Relaxed point defects in ScGaO3 (P63cm)

Each is one defect in a periodic cell, named by the atoms that it adds and removes. Nearby atoms may have rearranged, and its site needn't be the most stable one. Unless it was free, the lattice is the bulk crystal's, which may come from another functional.

One interstitial Ga atom (Ga19O54Sc18, charge +3), loosely relaxed in r2SCAN:
91
Lattice="8.579 4.9531 0 0 9.9061 0 0 0 11.5071" pbc="T T T"
Sc 2.881 4.953 0.04
Sc 8.502 4.953 0.015
Sc 5.733 3.329 0.491
Sc 5.733 6.576 0.49
Sc 8.57 8.253 0.499
Sc 8.572 11.559 0.498
O 2.05 3.319 1.162
O 2.05 6.588 1.162
O 1.855 9.91 1.197
O 7.451 9.907 1.235
O 4.626 4.953 1.257
O 7.699 6.457 1.254
O 4.78 8.452 1.263
O 4.777 11.357 1.266
O 7.7 13.356 1.253
Ga 3.671 9.903 1.559
O 0.034 3.309 2.858
O 0.034 6.595 2.858
O 5.727 6.602 2.899
O 5.727 13.207 2.898
O 2.93 8.395 3.047
Ga 1.95 3.263 3.078
Ga 1.95 6.643 3.078
O 2.929 11.419 3.053
Ga 4.766 4.952 3.176
Ga 7.629 6.635 3.174
Ga 7.655 9.905 3.167
Ga 7.629 13.175 3.174
Ga 4.84 8.19 3.278
Ga 1.765 9.907 3.253
Ga 4.839 11.619 3.277
O 2.852 4.952 3.372
O 8.511 4.952 3.447
O 5.714 9.904 3.44
O 1.834 3.167 4.977
O 1.835 6.741 4.976
O 7.777 9.907 5.049
O 4.905 4.953 5.068
O 7.551 6.754 5.064
O 4.739 8.117 5.118
O 1.976 9.906 5.093
O 4.742 11.696 5.117
O 7.55 13.058 5.064
Sc 2.835 4.953 5.732
Sc 8.543 4.953 5.806
Sc 5.75 9.906 5.825
Sc 2.842 1.658 6.051
Sc 2.842 8.248 6.055
Sc 0.01 3.317 6.205
Sc 0.009 6.59 6.205
Sc 5.727 6.603 6.249
Sc 5.725 13.209 6.25
O 0.945 1.541 6.981
O 3.677 3.378 6.978
O 1.123 4.954 6.958
O 6.839 4.953 6.992
O 3.679 6.526 6.978
O 0.945 8.366 6.981
O 6.605 8.396 6.993
O 3.866 9.907 7.01
O 6.604 11.416 6.994
O 5.719 3.315 8.63
O 5.72 6.595 8.63
O 8.567 8.277 8.644
O 8.566 11.539 8.644
Ga 0.891 1.657 8.844
Ga 3.815 3.344 8.842
Ga 3.817 6.562 8.842
Ga 0.891 8.253 8.844
Ga 0.939 4.955 8.908
Ga 6.657 4.954 8.919
Ga 6.676 8.238 8.897
Ga 3.817 9.907 8.868
Ga 6.674 11.577 8.898
O 2.841 1.661 9.057
O 2.842 8.246 9.054
O 2.832 4.954 9.19
O 8.557 4.955 9.172
O 5.711 9.907 9.187
O 0.85 1.805 10.761
O 3.998 3.291 10.763
O 0.805 4.953 10.84
O 6.511 4.953 10.831
O 3.999 6.613 10.762
O 0.851 8.104 10.761
O 6.744 8.104 10.81
O 6.741 11.708 10.811
O 3.743 9.905 10.896
Sc 2.761 1.824 11.346
Sc 2.763 8.08 11.345
Sc 5.889 9.906 11.393

One interstitial Ga atom (Ga19O54Sc18, charge +1), loosely relaxed in r2SCAN:
91
Lattice="8.579 4.9531 0 0 9.9061 0 0 0 11.5071" pbc="T T T"
Sc 8.567 4.972 0.014
Sc 2.849 1.686 0.364
Sc 0 3.306 0.436
Sc 5.692 3.327 0.363
Sc 5.712 6.603 0.437
Sc 2.838 8.28 0.435
Sc 8.566 11.588 0.436
O 4.862 11.386 0.828
O 2.001 3.469 1.16
O 4.571 4.952 1.159
O 1.969 6.495 1.207
O 7.68 6.506 1.216
O 1.77 9.935 1.211
O 7.665 13.342 1.21
O 4.882 8.564 1.262
O 7.298 9.96 1.27
Ga 5.583 10.127 2.139
O 2.867 1.719 2.844
O 0.105 3.28 2.826
O 5.653 3.325 2.845
O 5.685 6.496 2.827
O 0 6.59 2.877
O 2.874 8.245 2.878
Ga 1.948 3.319 3.112
Ga 4.727 4.92 3.112
Ga 1.888 6.633 3.142
Ga 7.604 6.64 3.144
Ga 1.926 9.941 3.133
Ga 7.583 13.208 3.132
Ga 4.694 7.987 3.319
Ga 7.882 9.837 3.31
O 2.841 4.981 3.421
O 8.575 4.956 3.398
Ga 4.674 11.711 3.414
O 6.214 9.037 3.655
O 1.848 3.161 5.031
O 4.914 4.931 5.032
O 7.539 6.749 5.02
O 1.815 6.762 5.042
O 2.073 9.932 5.017
O 7.516 13.076 5.016
O 7.922 9.97 5.147
O 4.561 8.025 5.154
O 4.692 11.682 5.213
Sc 8.57 4.964 5.703
Sc 2.853 4.96 5.76
Sc 5.762 9.828 5.765
Sc 2.833 1.651 6.246
Sc 0.043 3.301 6.218
Sc 5.728 3.322 6.246
Sc 0.032 6.634 6.243
Sc 5.696 6.563 6.222
Sc 2.813 8.241 6.245
O 6.61 8.363 6.937
O 3.961 9.886 6.948
O 6.613 11.416 6.948
O 0.852 1.506 6.972
O 3.716 3.466 6.987
O 1.149 4.948 7.002
O 6.847 4.965 6.972
O 3.716 6.427 7.004
O 0.836 8.452 6.971
O 2.837 1.664 8.628
O 0.002 3.316 8.634
O 5.718 3.327 8.627
O 0.033 6.629 8.607
O 5.707 6.609 8.633
O 2.82 8.238 8.607
Ga 6.689 8.226 8.843
Ga 3.757 9.897 8.815
Ga 6.707 11.599 8.815
Ga 0.937 1.663 8.888
Ga 3.792 3.336 8.87
Ga 0.943 4.974 8.906
Ga 6.671 4.972 8.888
Ga 3.799 6.622 8.906
Ga 0.937 8.281 8.896
O 5.716 9.91 9.045
O 2.832 4.997 9.236
O 8.569 4.971 9.216
O 3.863 3.211 10.737
O 6.745 8.128 10.746
O 3.616 9.851 10.683
O 6.817 11.698 10.684
O 1.002 1.816 10.789
O 0.717 4.971 10.81
O 6.503 4.99 10.788
O 3.912 6.813 10.809
O 1.02 8.134 10.804
Sc 5.704 9.929 11.11
Sc 2.839 4.983 11.487

One interstitial Ga atom (Ga19O54Sc18, charge +2, atomic moments summing to 0.8 μB), loosely relaxed in r2SCAN:
91
Lattice="8.579 4.9531 0 0 9.9061 0 0 0 11.5071" pbc="T T T"
Sc 2.87 4.952 0.034
Sc 8.515 4.954 0.018
Sc 5.732 3.332 0.49
Sc 5.732 6.572 0.489
Sc 8.57 8.253 0.495
Sc 8.572 11.558 0.494
O 2.03 3.345 1.148
O 2.029 6.558 1.146
O 4.776 8.385 1.205
O 1.903 9.911 1.172
O 7.446 9.907 1.222
O 4.771 11.425 1.21
O 4.627 4.953 1.258
O 7.699 6.457 1.254
O 7.701 13.357 1.254
Ga 3.757 9.902 1.614
O 0.016 3.318 2.858
O 0.017 6.587 2.859
O 5.721 6.616 2.917
O 5.721 13.194 2.914
Ga 1.913 3.315 3.099
Ga 1.913 6.591 3.099
O 2.841 1.693 3.175
Ga 4.771 4.952 3.177
Ga 7.631 6.624 3.175
O 2.84 8.214 3.156
Ga 1.856 9.906 3.208
Ga 7.655 9.906 3.179
Ga 7.632 13.187 3.175
Ga 4.782 8.219 3.256
Ga 4.783 11.592 3.255
O 2.857 4.953 3.381
O 8.563 4.953 3.424
O 5.778 9.906 3.463
O 1.778 3.239 5.032
O 1.782 6.672 5.032
O 4.898 4.953 5.074
O 7.561 6.745 5.065
O 4.75 8.124 5.111
O 1.987 9.903 5.07
O 7.799 9.906 5.077
O 4.756 11.69 5.11
O 7.561 13.068 5.066
Sc 2.821 4.954 5.763
Sc 8.56 4.953 5.791
Sc 5.756 9.907 5.812
Sc 2.836 1.671 5.98
Sc 2.836 8.237 5.994
Sc 0.014 3.32 6.226
Sc 0.014 6.587 6.226
Sc 5.728 6.603 6.237
Sc 5.726 13.209 6.239
O 0.963 1.53 6.977
O 3.681 3.364 6.976
O 1.115 4.955 7.003
O 6.846 4.953 6.987
O 3.684 6.54 6.977
O 0.961 8.377 6.979
O 6.595 8.391 6.993
O 3.854 9.908 6.994
O 6.596 11.42 6.994
O 5.716 3.32 8.625
O 5.717 6.589 8.626
O 8.567 8.262 8.642
O 8.566 11.555 8.644
Ga 0.906 1.651 8.841
Ga 3.81 3.338 8.84
Ga 3.812 6.567 8.841
Ga 0.906 8.26 8.843
Ga 0.932 4.955 8.918
Ga 6.662 4.954 8.913
Ga 6.676 8.23 8.89
Ga 3.819 9.907 8.852
Ga 6.674 11.585 8.891
O 2.845 1.659 9.063
O 2.846 8.248 9.06
O 2.831 4.954 9.184
O 8.563 4.956 9.169
O 5.723 9.907 9.17
O 0.861 1.798 10.764
O 3.996 3.297 10.756
O 0.788 4.952 10.825
O 6.523 4.952 10.821
O 3.997 6.607 10.755
O 0.862 8.111 10.765
O 6.752 8.1 10.796
O 6.748 11.712 10.797
O 3.77 9.904 10.87
Sc 2.778 1.815 11.368
Sc 2.779 8.087 11.368
Sc 5.894 9.905 11.368

O in place of one Sc atom (Ga18O55Sc17, charge +1), loosely relaxed in r2SCAN:
90
Lattice="8.579 4.9531 0 0 9.9061 0 0 0 11.5071" pbc="T T T"
Sc 2.855 4.948 0.001
Sc 5.716 9.9 0.051
Sc 2.833 1.698 0.356
Sc 0.053 3.302 0.356
Sc 5.673 3.343 0.351
Sc 0.057 6.586 0.352
Sc 5.679 6.552 0.356
Sc 2.833 8.195 0.356
O 8.566 14.843 0.682
O 1.997 3.46 1.242
O 4.57 4.946 1.243
O 7.883 6.146 1.218
O 1.998 6.432 1.243
O 4.83 8.366 1.198
O 1.385 9.9 1.221
O 7.49 9.899 1.199
O 4.828 11.436 1.199
O 7.899 13.687 1.205
O 5.825 6.601 2.803
O 8.515 8.152 2.803
O 2.805 8.344 2.805
O 2.803 11.451 2.804
O 8.513 11.65 2.794
O 5.832 13.198 2.795
Ga 1.886 3.267 3.128
Ga 4.794 4.945 3.127
Ga 1.885 6.625 3.127
Ga 4.763 8.248 3.099
Ga 7.619 9.898 3.096
Ga 4.763 11.548 3.097
Ga 7.628 6.583 3.319
Ga 1.887 9.898 3.318
Ga 7.624 13.207 3.329
O 5.715 9.898 3.406
O 2.854 4.945 3.451
O 8.571 14.846 3.554
O 1.8 3.12 5.003
O 4.967 4.945 5.002
O 1.798 6.774 5.002
O 4.665 8.081 4.986
O 7.818 9.903 4.982
O 4.666 11.722 4.982
O 7.539 6.739 5.148
O 2.065 9.9 5.147
O 7.538 13.058 5.155
Sc 2.856 4.947 5.698
Sc 5.715 9.9 5.718
Sc 8.574 14.853 5.918
Sc 5.704 6.606 6.24
Sc 2.868 8.243 6.24
Sc 8.573 8.261 6.239
Sc 8.574 11.536 6.243
Sc 2.867 11.556 6.239
Sc 5.703 13.194 6.243
O 0.891 1.544 7.008
O 3.713 3.458 6.953
O 1.137 4.945 6.953
O 6.783 4.948 7.008
O 3.714 6.434 6.953
O 0.893 8.349 7.008
O 6.57 8.425 6.969
O 4.011 9.902 6.969
O 6.567 11.375 6.971
O 5.706 6.631 8.628
O 2.889 8.258 8.629
O 8.553 8.27 8.631
O 2.884 11.543 8.63
O 8.553 11.529 8.631
O 5.706 13.172 8.63
Ga 0.937 1.624 8.946
Ga 3.807 3.296 8.874
Ga 0.948 4.945 8.874
Ga 6.69 4.949 8.945
Ga 3.807 6.595 8.875
Ga 0.94 8.27 8.945
Ga 6.665 8.255 8.905
Ga 3.815 9.901 8.905
Ga 6.665 11.546 8.907
O 8.574 14.853 9.116
O 2.854 4.946 9.205
O 5.716 9.902 9.278
O 6.258 4.949 10.746
O 1.156 7.895 10.747
O 1.149 1.99 10.752
O 3.889 3.155 10.791
O 0.785 4.946 10.791
O 3.891 6.74 10.791
O 6.778 8.058 10.835
O 3.588 9.901 10.835
O 6.781 11.747 10.839

O in place of one Sc atom (Ga18O55Sc17, charge -1), loosely relaxed in r2SCAN:
90
Lattice="8.579 4.9531 0 0 9.9061 0 0 0 11.5071" pbc="T T T"
Sc 2.866 4.929 -0.001
Sc 5.714 9.901 0.034
Sc 0.072 6.55 0.335
Sc 2.857 8.159 0.336
Sc 2.802 1.668 0.37
Sc 5.716 3.353 0.369
Sc 5.762 6.585 0.412
Sc 8.563 8.202 0.401
O 0.131 9.663 0.724
O 1.992 3.438 1.244
O 4.591 4.938 1.245
O 4.819 8.383 1.212
O 1.505 9.695 1.222
O 7.477 9.914 1.212
O 4.828 11.433 1.199
O 8.019 13.444 1.226
O 2.009 6.412 1.25
O 7.536 6.755 1.332
O 2.808 11.455 2.813
O 5.823 13.196 2.809
O 2.822 8.288 2.892
O 8.554 11.598 2.892
O 0.033 3.356 3.023
O 5.645 6.594 3.009
Ga 1.911 3.274 3.144
Ga 4.777 4.929 3.145
Ga 1.897 6.602 3.145
Ga 4.73 8.248 3.129
Ga 7.637 9.925 3.13
Ga 4.765 11.544 3.092
Ga 7.575 6.683 3.179
Ga 1.856 9.882 3.233
Ga 7.66 13.234 3.236
O 5.718 9.892 3.422
O 2.861 4.935 3.465
O 8.541 5.004 3.482
O 1.854 3.122 5.043
O 4.938 4.904 5.042
O 1.816 6.744 5.035
O 4.651 8.133 5.045
O 7.774 9.94 5.047
O 4.664 11.723 4.979
O 7.527 6.758 5.079
O 2.045 9.899 5.095
O 7.549 13.078 5.096
Sc 2.862 4.935 5.729
Sc 5.705 9.916 5.722
Sc 8.562 4.966 5.827
Sc 2.852 1.651 6.226
Sc 5.71 3.303 6.228
Sc 5.707 6.605 6.205
Sc 2.861 8.25 6.231
Sc 8.571 8.259 6.201
Sc 8.568 11.546 6.233
O 0.873 1.531 6.986
O 3.727 3.436 6.972
O 1.132 4.939 6.956
O 6.804 4.956 6.988
O 3.723 6.435 6.958
O 0.88 8.368 6.986
O 6.57 8.421 6.955
O 3.987 9.924 6.961
O 6.555 11.41 6.962
O 5.722 6.622 8.605
O 2.898 8.262 8.592
O 8.553 8.255 8.605
O 2.862 11.547 8.626
O 8.542 11.521 8.592
O 5.714 13.198 8.63
Ga 0.924 1.62 8.947
Ga 3.811 3.288 8.888
Ga 0.945 4.933 8.88
Ga 3.822 6.594 8.882
Ga 0.945 8.255 8.923
Ga 6.655 8.276 8.872
Ga 3.803 9.912 8.894
Ga 6.661 11.566 8.894
Ga 6.701 4.958 8.95
O 0.005 9.883 9.109
O 2.862 4.935 9.189
O 5.695 9.939 9.216
O 1.22 7.78 10.675
O 1.144 1.966 10.755
O 3.901 3.132 10.794
O 0.799 4.924 10.77
O 6.291 4.94 10.759
O 3.904 6.715 10.771
O 6.731 8.138 10.753
O 3.599 9.893 10.809
O 6.779 11.73 10.811

O in place of one Sc atom (Ga18O55Sc17, charge -3), loosely relaxed in r2SCAN:
90
Lattice="8.579 4.9531 0 0 9.9061 0 0 0 11.5071" pbc="T T T"
Sc 2.802 4.933 0.02
Sc 5.757 9.919 0.002
Sc 5.749 6.668 0.393
Sc 2.869 8.275 0.411
Sc 2.829 1.703 0.451
Sc 5.749 3.328 0.451
Sc -0.001 6.531 0.452
O 7.717 7.061 0.549
O 4.649 4.994 1.228
O 4.822 11.478 1.231
O 7.737 13.285 1.23
O 2.189 3.466 1.283
O 2.005 6.511 1.255
O 4.8 8.412 1.262
O 1.775 9.896 1.261
O 7.346 10.09 1.278
O 7.689 5.94 1.525
O 5.742 3.33 2.933
O 0.043 6.598 2.988
O 5.747 6.673 2.97
O 2.863 8.266 2.989
O 2.858 11.54 2.988
Ga 1.898 3.313 3.101
Ga 4.792 4.996 3.116
O 8.573 8.238 3.051
Ga 7.635 9.892 3.092
Ga 4.768 11.581 3.123
Ga 7.659 13.2 3.128
Ga 1.923 6.619 3.156
Ga 4.764 8.284 3.155
Ga 1.917 9.909 3.166
Ga 7.64 6.64 3.272
O 2.883 4.984 3.483
O 5.705 9.925 3.489
O 0.035 9.883 3.563
O 1.849 3.187 5.042
O 4.944 4.991 5.033
O 7.782 9.921 5.041
O 4.698 11.721 5.038
O 7.559 13.069 5.046
O 7.544 6.729 5.126
O 1.841 6.753 5.069
O 4.702 8.126 5.067
O 2.087 9.921 5.081
Sc 2.869 4.965 5.742
Sc 5.73 9.931 5.744
Sc 0.02 9.898 5.787
Sc 2.884 1.671 6.194
Sc 0.016 3.327 6.17
Sc 5.734 3.318 6.172
Sc 0.008 6.612 6.185
Sc 5.713 6.608 6.227
Sc 2.879 8.273 6.21
O 3.761 3.475 6.932
O 6.839 4.943 6.944
O 6.61 11.455 6.926
O 0.887 1.552 6.968
O 1.106 4.943 6.977
O 3.717 6.478 6.968
O 0.897 8.408 6.966
O 6.613 8.418 6.959
O 3.991 9.908 6.951
O 5.706 6.578 8.54
O 2.92 11.586 8.525
O 5.727 3.325 8.584
O 0.004 6.642 8.569
O 2.881 8.279 8.621
O 8.567 8.258 8.699
Ga 0.985 1.66 8.877
Ga 3.839 3.311 8.877
Ga 0.949 4.968 8.91
Ga 6.662 4.964 8.88
Ga 3.816 6.609 8.909
Ga 0.966 8.273 8.897
Ga 6.641 8.299 8.851
Ga 3.833 9.944 8.904
Ga 6.695 11.616 8.87
O 2.886 4.936 9.127
O 8.545 4.958 9.11
O 5.73 10.029 9.073
O 6.263 8.177 10.608
O 1.319 1.525 10.659
O 0.895 5.179 10.729
O 3.929 3.179 10.757
O 6.507 4.928 10.757
O 3.843 6.72 10.783
O 1.043 8.184 10.769
O 3.705 9.904 10.781
O 6.765 11.742 10.752
Sc 0.059 0.074 11.458

O in place of one Sc atom (Ga18O55Sc17, charge -5), loosely relaxed in r2SCAN:
90
Lattice="8.579 4.9531 0 0 9.9061 0 0 0 11.5071" pbc="T T T"
Sc 2.925 4.942 0.036
Sc 5.953 6.555 0.046
Sc 5.697 9.954 0.079
Sc 0.023 3.266 0.416
Sc 0.036 6.65 0.428
Sc 2.869 8.237 0.445
Sc 2.807 11.519 0.472
Sc 5.76 13.219 0.488
O 2.02 3.465 1.308
O 4.665 5.008 1.276
O 2.033 6.428 1.294
O 7.556 6.637 1.27
O 4.873 8.332 1.251
O 1.934 9.855 1.293
O 7.518 9.945 1.285
O 4.831 11.434 1.3
O 7.646 13.186 1.283
O 2.858 1.656 3.004
O 0.028 3.293 2.993
O 5.701 3.302 2.999
O 0.04 6.588 3.027
O 2.89 8.215 3.03
Ga 7.61 6.606 3.145
Ga 4.791 8.216 3.133
Ga 7.631 13.19 3.147
Ga 1.91 3.283 3.197
Ga 4.791 4.959 3.168
Ga 1.933 6.58 3.165
O 5.717 6.584 3.208
Ga 1.922 9.882 3.151
Ga 7.655 9.896 3.16
Ga 4.756 11.563 3.197
O 8.578 14.854 3.436
O 2.887 4.919 3.499
O 5.726 9.896 3.474
O 1.833 6.713 5.033
O 1.825 3.127 5.101
O 4.925 4.894 5.11
O 7.595 6.718 5.091
O 4.689 8.137 5.084
O 2.043 9.914 5.067
O 7.79 9.869 5.06
O 4.681 11.676 5.095
O 7.531 13.079 5.06
Sc 2.859 4.925 5.753
Sc 0 9.895 5.805
Sc 5.727 9.875 5.774
Sc 0.019 6.579 6.186
Sc 5.692 6.591 6.234
Sc 2.852 8.232 6.188
Sc 0.021 3.285 6.287
Sc 2.83 11.536 6.308
Sc 5.713 13.189 6.276
O 1.163 4.998 6.946
O 3.623 6.433 6.909
O 0.907 8.295 6.921
O 6.622 11.374 6.944
O 0.846 1.481 7.047
O 3.705 3.425 7.011
O 6.836 4.948 7.006
O 6.621 8.368 6.973
O 3.972 9.891 6.96
O 5.511 6.645 8.443
O 0.079 3.428 8.527
O 5.718 13.124 8.548
O 2.896 8.25 8.578
O 2.855 11.512 8.626
O 8.558 11.494 8.615
Ga 0.99 4.958 8.93
Ga 3.755 6.584 8.877
Ga 1.023 8.116 8.942
Ga 6.743 8.137 8.935
Ga 3.82 9.898 8.9
Ga 6.659 11.512 8.892
Ga 3.836 3.231 8.954
Ga 6.803 5 8.959
Ga 0.745 1.561 9.081
O 0.137 9.639 9.063
O 5.708 9.883 9.122
O 2.883 4.916 9.209
O 7.502 6.573 9.717
O 6.072 4.738 10.65
O 1.27 7.757 10.739
O 1.272 2.063 10.786
O 3.896 3.111 10.836
O 0.835 4.945 10.825
O 3.931 6.74 10.767
O 3.678 9.889 10.797
O 6.752 11.667 10.785
O 6.735 8.423 10.865

O in place of one Sc atom (Ga18O55Sc17, charge +2, atomic moments summing to 0.9 μB), loosely relaxed in r2SCAN:
90
Lattice="8.579 4.9531 0 0 9.9061 0 0 0 11.5071" pbc="T T T"
Sc 2.854 4.951 0.001
Sc 5.714 9.906 0.041
Sc 2.838 1.702 0.366
Sc 0.05 3.305 0.361
Sc 5.667 3.337 0.365
Sc 0.024 6.564 0.385
Sc 5.679 6.56 0.363
Sc 2.868 8.213 0.388
O 8.569 14.851 0.689
O 1.992 3.463 1.237
O 4.572 4.953 1.236
O 7.884 6.141 1.223
O 1.985 6.458 1.22
O 4.831 8.368 1.198
O 1.38 9.897 1.221
O 7.485 9.9 1.2
O 4.829 11.435 1.198
O 7.901 13.681 1.204
O 5.825 6.604 2.797
O 8.514 8.155 2.799
O 2.811 8.345 2.798
O 2.806 11.455 2.799
O 8.513 11.644 2.79
O 5.827 13.199 2.79
Ga 1.883 3.266 3.128
Ga 4.796 4.948 3.127
Ga 1.884 6.629 3.124
Ga 4.768 8.248 3.105
Ga 7.617 9.895 3.103
Ga 4.764 11.549 3.1
Ga 7.628 6.587 3.317
Ga 1.892 9.902 3.314
Ga 7.622 13.208 3.319
O 2.853 4.95 3.441
O 5.714 9.898 3.407
O 8.574 14.848 3.549
O 1.796 3.11 5.008
O 4.975 4.945 5.006
O 1.796 6.779 4.999
O 4.671 8.079 4.991
O 7.816 9.896 4.987
O 4.667 11.719 4.989
O 7.541 6.738 5.147
O 2.067 9.903 5.143
O 7.535 13.058 5.146
Sc 2.855 4.944 5.7
Sc 5.717 9.898 5.724
Sc 8.575 14.849 5.88
Sc 5.705 6.611 6.238
Sc 2.877 8.243 6.225
Sc 8.568 8.264 6.238
Sc 8.568 11.526 6.224
Sc 2.875 11.553 6.238
Sc 5.702 13.185 6.238
O 0.876 1.514 7.033
O 3.714 3.458 6.954
O 1.137 4.945 6.951
O 6.815 4.945 7.031
O 3.714 6.433 6.95
O 0.884 8.358 6.999
O 6.571 8.42 6.977
O 4.008 9.897 6.973
O 6.572 11.377 6.975
O 5.702 6.628 8.634
O 2.888 8.25 8.632
O 8.558 8.272 8.638
O 2.89 11.546 8.635
O 8.557 11.522 8.635
O 5.702 13.17 8.633
Ga 0.969 1.667 8.949
Ga 3.807 3.298 8.874
Ga 0.952 4.942 8.871
Ga 6.635 4.943 8.944
Ga 3.807 6.591 8.87
Ga 0.969 8.209 8.895
Ga 6.666 8.255 8.911
Ga 3.816 9.899 8.908
Ga 6.665 11.544 8.909
O 0.005 9.875 9.115
O 2.854 4.946 9.207
O 5.715 9.902 9.279
O 1.114 7.968 10.738
O 1.132 1.96 10.757
O 3.888 3.159 10.793
O 6.298 4.95 10.751
O 0.782 4.962 10.792
O 3.876 6.749 10.79
O 6.777 8.059 10.84
O 3.584 9.897 10.839
O 6.786 11.749 10.84

O in place of one Sc atom (Ga18O55Sc17, charge -2, atomic moments summing to 0.9 μB), loosely relaxed in r2SCAN:
90
Lattice="8.579 4.9531 0 0 9.9061 0 0 0 11.5071" pbc="T T T"
Sc 2.779 4.916 0.02
Sc 5.753 9.93 0.023
Sc 5.664 6.645 0.361
O 7.993 7.158 0.381
Sc 2.856 8.27 0.436
Sc 2.841 1.693 0.477
Sc 5.729 3.32 0.452
Sc 8.573 11.481 0.462
O 4.647 4.996 1.229
O 4.829 11.458 1.238
O 7.726 13.346 1.22
O 2.187 3.458 1.284
O 2.001 6.496 1.254
O 4.812 8.385 1.256
O 1.744 9.887 1.253
O 7.338 10.078 1.281
O 7.738 6.203 1.382
O 5.73 3.317 2.919
O 5.781 6.643 2.929
O 0 3.31 3.033
O 0.032 6.62 2.964
O 2.864 8.266 2.969
O 2.853 11.53 2.966
Ga 1.904 3.315 3.107
Ga 4.792 4.984 3.129
Ga 7.631 9.907 3.102
Ga 4.76 11.569 3.136
Ga 7.643 13.216 3.125
Ga 1.917 6.621 3.16
Ga 4.768 8.261 3.157
Ga 1.905 9.907 3.162
Ga 7.646 6.683 3.283
O 2.885 4.986 3.48
O 8.572 4.984 3.49
O 5.695 9.909 3.484
O 1.846 3.178 5.041
O 4.95 4.987 5.036
O 7.781 9.929 5.041
O 4.691 11.719 5.042
O 7.559 13.083 5.04
O 7.54 6.75 5.134
O 1.827 6.751 5.07
O 4.701 8.103 5.061
O 2.066 9.915 5.069
Sc 2.868 4.963 5.741
Sc 5.723 9.924 5.743
Sc 0.009 9.904 5.771
Sc 2.882 1.667 6.202
Sc 0.018 3.333 6.181
Sc 5.728 3.318 6.181
Sc 5.709 6.607 6.241
Sc 2.87 8.264 6.204
Sc 8.577 11.565 6.196
O 3.756 3.47 6.944
O 6.589 11.447 6.943
O 0.883 1.543 6.975
O 1.107 4.946 6.985
O 6.84 4.948 6.958
O 3.714 6.471 6.971
O 0.89 8.413 6.966
O 6.612 8.42 6.972
O 3.986 9.896 6.958
O 2.92 11.573 8.546
O 5.726 3.326 8.611
O 5.703 6.593 8.572
O 2.875 8.267 8.633
O 8.57 11.593 8.573
O 8.572 8.253 8.72
Ga 0.985 1.661 8.876
Ga 3.834 3.309 8.887
Ga 0.946 4.97 8.916
Ga 6.661 4.966 8.884
Ga 3.804 6.598 8.901
Ga 0.963 8.261 8.885
Ga 6.66 8.288 8.868
Ga 3.832 9.926 8.913
Ga 6.683 11.601 8.881
O 2.882 4.935 9.143
O 8.548 4.949 9.13
O 5.735 9.986 9.118
O 1.317 1.52 10.671
O 0.872 5.169 10.739
O 6.36 8.136 10.674
O 3.924 3.169 10.771
O 6.51 4.966 10.776
O 3.862 6.723 10.788
O 1.052 8.148 10.765
O 3.696 9.885 10.796
O 6.757 11.742 10.768
Sc 0.062 9.89 11.415

O in place of one Sc atom (Ga18O55Sc17, charge -4, atomic moments summing to 0.9 μB), loosely relaxed in r2SCAN:
90
Lattice="8.579 4.9531 0 0 9.9061 0 0 0 11.5071" pbc="T T T"
Sc 2.912 4.934 0.026
Sc 5.904 6.512 0.139
Sc 5.709 9.927 0.068
Sc 0.047 3.226 0.424
Sc 0.033 6.644 0.428
Sc 2.851 8.24 0.442
Sc 2.834 11.512 0.474
Sc 5.76 13.198 0.485
O 4.888 8.314 1.234
O 2.026 3.46 1.304
O 4.664 5.006 1.274
O 2.025 6.427 1.28
O 7.563 6.626 1.287
O 1.937 9.866 1.289
O 7.508 9.901 1.254
O 4.855 11.4 1.285
O 7.638 13.177 1.28
O 0.04 3.291 2.983
O 5.695 3.294 2.99
O 0.036 6.574 3.003
O 2.889 8.21 3.008
O 2.871 11.562 3.004
Ga 7.617 6.6 3.149
Ga 4.787 8.213 3.125
Ga 1.923 9.881 3.148
Ga 7.657 9.885 3.146
Ga 7.631 13.183 3.143
Ga 1.921 3.285 3.197
Ga 4.785 4.953 3.169
Ga 1.928 6.58 3.166
O 5.715 6.581 3.21
Ga 4.764 11.552 3.188
O 0.001 9.892 3.443
O 2.882 4.93 3.502
O 5.731 9.887 3.463
O 1.831 3.138 5.1
O 4.918 4.892 5.105
O 1.829 6.725 5.052
O 7.601 6.723 5.083
O 4.675 8.139 5.076
O 2.046 9.908 5.068
O 7.794 9.877 5.055
O 4.688 11.675 5.089
O 7.538 13.074 5.061
Sc 2.861 4.929 5.768
Sc 0.001 9.899 5.794
Sc 5.723 9.884 5.751
Sc 0.013 6.585 6.199
Sc 5.698 6.59 6.189
Sc 2.853 8.241 6.203
Sc 0.021 3.288 6.258
Sc 2.84 11.54 6.288
Sc 5.712 13.187 6.261
O 3.669 6.442 6.936
O 6.606 8.369 6.947
O 6.617 11.372 6.949
O 0.855 1.497 7.042
O 3.709 3.426 7.011
O 1.151 4.983 6.967
O 6.823 4.959 6.998
O 0.888 8.333 6.959
O 3.979 9.891 6.963
O 0.03 3.397 8.549
O 5.59 6.641 8.507
O 5.721 13.138 8.546
O 2.881 8.254 8.589
O 2.861 11.515 8.615
O 8.56 11.516 8.619
Ga 0.975 4.957 8.931
Ga 6.715 4.99 8.942
Ga 3.774 6.591 8.885
Ga 0.983 8.183 8.949
Ga 6.706 8.19 8.871
Ga 3.817 9.895 8.899
Ga 6.664 11.521 8.889
Ga 3.834 3.239 8.954
Ga 0.828 1.617 9.052
O 0.056 9.751 9.071
O 5.713 9.881 9.126
O 2.88 4.919 9.203
O 7.569 6.549 9.995
O 6.056 4.736 10.647
O 1.228 7.81 10.737
O 1.332 2.088 10.763
O 3.909 3.108 10.832
O 0.824 4.938 10.817
O 3.918 6.737 10.767
O 6.744 8.323 10.788
O 3.69 9.882 10.792
O 6.747 11.653 10.781
